Relaxed structures from a DFT study of gaseous PCl; name: phosphorus monochloride

They can include metastable forms and fragments. An ion may have rearranged or come apart. Learned potentials proposed many of the starting structures.

The neutral form of PCl (1 Cl and 1 P atoms, triplet), relaxed in ωB97X-D3(BJ):
2
pbc="F F F"
P 0.906 0.377 -0.219
Cl -0.906 -0.377 0.219

The cation of PCl (1 Cl and 1 P atoms, charge +1, doublet), relaxed in ωB97X-D3(BJ):
2
pbc="F F F"
P 0.844 0.357 -0.238
Cl -0.844 -0.357 0.238

The anion of PCl (1 Cl and 1 P atoms, charge -1, doublet), relaxed in ωB97X-D3(BJ):
2
pbc="F F F"
P 0.96 0.406 -0.27
Cl -0.96 -0.406 0.27
